Relaxed structures: P63/mmc NbSe2(0001) on Immm LiC(112)

9 cells of NbSe2(0001) on 4 of LiC(112), with [1-100] along [1-10]; the film is strained by +1.7% and −1.2% in the plane and −0.2% along its normal. The learned potential PET-MAD placed the film on the substrate, for up to three pairs of terminations. DFT then relaxed up to 6 Å on each side of the interface, with the rest of the substrate held and the rest of the film rigid, and the same atoms of each slab alone.

The interface (80 C, 80 Li, 18 Nb and 36 Se atoms), relaxed in r2SCAN+rVV10:
214
Lattice="1.287 5.8591 0 -14.761 5.8591 0 0 0 43.2" pbc="T T F"
C -4.04 3.183 6.57
C -0.028 3.183 6.57
C -10.777 9.042 6.57
C -6.765 9.042 6.57
Li -1.92 2.285 6.713
Li -12.668 8.144 6.713
Li -8.656 8.144 6.713
Li -4.645 8.144 6.713
Li -9.331 4.927 6.839
Li -5.319 4.927 6.839
Li -1.307 4.927 6.839
Li -12.056 10.786 6.839
C -7.258 4.074 6.936
C -3.246 4.074 6.936
C 0.766 4.074 6.936
C -9.983 9.934 6.936
C -13.153 6.513 8.324
C -9.141 6.513 8.324
C -5.129 6.513 8.324
C -1.117 6.513 8.324
Li -11.081 5.475 8.599
Li -7.069 5.475 8.599
Li -3.057 5.475 8.599
Li 0.955 5.475 8.599
Li -3.787 2.548 8.698
Li 0.225 2.548 8.698
Li -10.524 8.407 8.698
Li -6.512 8.407 8.698
C -1.708 1.489 8.935
C -12.457 7.348 8.935
C -8.445 7.348 8.935
C -4.433 7.348 8.935
C -7.573 3.975 10.375
C -3.561 3.975 10.375
C 0.451 3.975 10.375
C -10.298 9.834 10.375
Li -5.476 2.922 10.582
Li -1.464 2.922 10.582
Li -12.213 8.782 10.582
Li -8.201 8.782 10.582
Li -12.92 5.875 10.652
Li -8.908 5.875 10.652
Li -4.896 5.875 10.652
Li -0.884 5.875 10.652
C -10.825 4.838 10.859
C -6.813 4.838 10.859
C -2.801 4.838 10.859
C -13.55 10.697 10.859
C -1.949 1.436 12.314
C -12.698 7.295 12.314
C -8.686 7.295 12.314
C -4.674 7.295 12.314
Li -14.612 6.254 12.526
Li -10.6 6.254 12.526
Li -6.588 6.254 12.526
Li -2.576 6.254 12.526
Li -7.309 3.341 12.611
Li -3.297 3.341 12.611
Li 0.715 3.341 12.611
Li -10.034 9.2 12.611
C -5.211 2.299 12.823
C -1.199 2.299 12.823
C -11.948 8.158 12.823
C -7.936 8.158 12.823
C -11.1 4.754 14.268
C -7.088 4.754 14.268
C -3.075 4.754 14.268
C 0.936 4.754 14.268
Li -9.002 3.713 14.48
Li -4.989 3.713 14.48
Li -0.978 3.713 14.48
Li -11.726 9.572 14.48
Li -1.698 0.8 14.565
Li -12.447 6.659 14.565
Li -8.435 6.659 14.565
Li -4.423 6.659 14.565
C -10.349 5.618 14.776
C -6.337 5.618 14.776
C -2.325 5.618 14.776
C -13.074 11.477 14.776
C -5.489 2.213 16.222
C -1.477 2.213 16.222
C -12.226 8.072 16.222
C -8.214 8.072 16.222
Li -14.14 7.031 16.434
Li -10.128 7.031 16.434
Li -6.116 7.031 16.434
Li -2.104 7.031 16.434
Li -6.836 4.118 16.518
Li -2.824 4.118 16.518
Li -13.573 9.977 16.518
Li -9.561 9.977 16.518
C -4.738 3.077 16.73
C -0.726 3.077 16.73
C -11.475 8.936 16.73
C -7.463 8.936 16.73
C -10.627 5.532 18.176
C -6.615 5.532 18.176
C -2.603 5.532 18.176
C -13.352 11.391 18.176
Li -8.529 4.49 18.387
Li -4.517 4.49 18.387
Li -0.505 4.49 18.387
Li -11.254 10.349 18.387
Li -1.225 1.577 18.472
Li -11.974 7.437 18.472
Li -7.962 7.436 18.472
Li -3.95 7.436 18.472
C -13.888 6.395 18.684
C -9.876 6.395 18.684
C -5.864 6.395 18.684
C -1.852 6.395 18.684
C -1.011 2.976 20.145
C -11.754 8.84 20.145
C -5.024 2.975 20.152
C -7.744 8.838 20.151
Li -2.921 1.941 20.341
Li -13.666 7.804 20.337
Li -9.654 7.805 20.34
Li -5.646 7.8 20.344
Li -10.369 4.899 20.417
Li -6.359 4.896 20.419
Li -2.35 4.891 20.412
Li -13.097 10.752 20.41
C -8.271 3.847 20.634
C -4.26 3.842 20.626
C -0.245 3.843 20.617
C -10.992 9.707 20.624
C -14.143 6.316 22.047
C -10.127 6.325 22.058
C -6.116 6.318 22.061
C -2.107 6.31 22.051
Li -12.061 5.271 22.261
Li -8.049 5.272 22.271
Li -4.033 5.26 22.265
Li -0.021 5.259 22.255
Li -4.773 2.317 22.399
Li -0.76 2.312 22.379
Li -11.507 8.188 22.384
Li -7.497 8.194 22.405
C -2.7 1.27 22.689
C -13.444 7.141 22.674
C -5.434 7.14 22.71
C -9.441 7.151 22.699
C -0.546 3.692 24.022
C -11.316 9.584 24.032
C -8.612 3.733 24.065
C -4.579 3.701 24.052
Li -6.497 2.817 24.206
Li -2.466 2.794 24.188
Li -13.223 8.674 24.165
Li -9.23 8.697 24.192
C -3.713 4.555 24.341
C 0.282 4.573 24.34
Li -13.925 5.545 24.277
Li -5.875 5.52 24.284
Li -1.86 5.509 24.277
Li -9.918 5.555 24.287
C -7.745 4.585 24.359
C -10.488 10.462 24.359
Se -0.138 1.686 27.135
Se -11.456 6.896 27.107
Se -3.546 2.332 27.185
Se -6.95 2.978 27.191
Se -1.212 4.961 27.226
Se -4.604 5.616 27.217
Se -8.009 6.255 27.153
Se -9.099 9.485 27.174
Se -12.548 10.146 27.191
Nb 0.309 3.602 28.835
Nb -6.505 4.929 28.836
Nb -9.921 5.614 28.782
Nb -13.355 6.28 28.797
Nb -7.599 8.193 28.845
Nb -11.028 8.818 28.813
Nb -2.025 1.073 28.861
Nb -3.104 4.256 28.864
Nb -4.169 7.573 28.884
Se -0.092 1.673 30.5
Se -3.532 2.33 30.54
Se -6.977 2.999 30.521
Se -1.175 4.944 30.498
Se -4.612 5.593 30.511
Se -8.041 6.24 30.481
Se -11.445 6.883 30.463
Se -9.107 9.521 30.466
Se -12.514 10.164 30.462
Se -1.764 2.977 33.56
Se -5.187 3.627 33.56
Se -8.61 4.279 33.56
Se -12.033 4.93 33.56
Se 0.592 5.581 33.56
Se -2.832 6.232 33.56
Se -6.255 6.883 33.56
Se -9.678 7.534 33.56
Se -13.101 8.185 33.56
Nb -2.204 1.021 35.207
Nb 0.151 3.625 35.207
Nb -3.272 4.276 35.207
Nb -6.696 4.927 35.207
Nb -10.119 5.578 35.207
Nb -13.542 6.229 35.207
Nb -4.341 7.531 35.207
Nb -7.764 8.182 35.207
Nb -11.187 8.833 35.207
Se -1.766 2.973 36.872
Se -5.189 3.624 36.872
Se -8.613 4.275 36.872
Se -12.036 4.926 36.872
Se 0.589 5.577 36.872
Se -2.834 6.228 36.872
Se -6.258 6.879 36.872
Se -9.681 7.53 36.872
Se -13.104 8.181 36.872

The strained slab of P63/mmc NbSe2(0001) alone (18 Nb and 36 Se atoms), relaxed in r2SCAN+rVV10:
54
Lattice="1.287 5.8591 0 -14.761 5.8591 0 0 0 23.04" pbc="T T F"
Se -0.135 1.7 6.733
Se -3.558 2.351 6.733
Se -6.982 3.002 6.733
Se -1.203 4.955 6.733
Se -4.627 5.606 6.733
Se -8.05 6.257 6.733
Se -11.473 6.908 6.733
Se -9.118 9.512 6.733
Se -12.541 10.163 6.733
Nb -2.049 1.049 8.399
Nb 0.306 3.653 8.399
Nb -3.117 4.304 8.399
Nb -6.541 4.955 8.399
Nb -9.964 5.606 8.399
Nb -13.387 6.257 8.399
Nb -4.185 7.559 8.399
Nb -7.609 8.21 8.399
Nb -11.032 8.861 8.399
Se -0.136 1.698 10.043
Se -3.56 2.349 10.043
Se -6.983 3 10.043
Se -1.205 4.953 10.043
Se -4.628 5.604 10.043
Se -8.051 6.255 10.043
Se -11.474 6.906 10.043
Se -9.119 9.51 10.043
Se -12.542 10.161 10.043
Se -1.627 3.018 12.994
Se -5.051 3.669 12.994
Se -8.474 4.32 12.994
Se -11.897 4.971 12.994
Se 0.728 5.622 12.994
Se -2.696 6.273 12.994
Se -6.119 6.924 12.994
Se -9.542 7.575 12.994
Se -12.965 8.226 12.994
Nb -2.068 1.062 14.641
Nb 0.287 3.666 14.641
Nb -3.136 4.317 14.641
Nb -6.56 4.968 14.641
Nb -9.983 5.619 14.641
Nb -13.406 6.27 14.641
Nb -4.205 7.572 14.641
Nb -7.628 8.223 14.641
Nb -11.051 8.874 14.641
Se -1.63 3.014 16.306
Se -5.053 3.665 16.306
Se -8.477 4.316 16.306
Se -11.9 4.967 16.306
Se 0.725 5.618 16.306
Se -2.698 6.269 16.306
Se -6.122 6.92 16.306
Se -9.545 7.571 16.306
Se -12.968 8.222 16.306
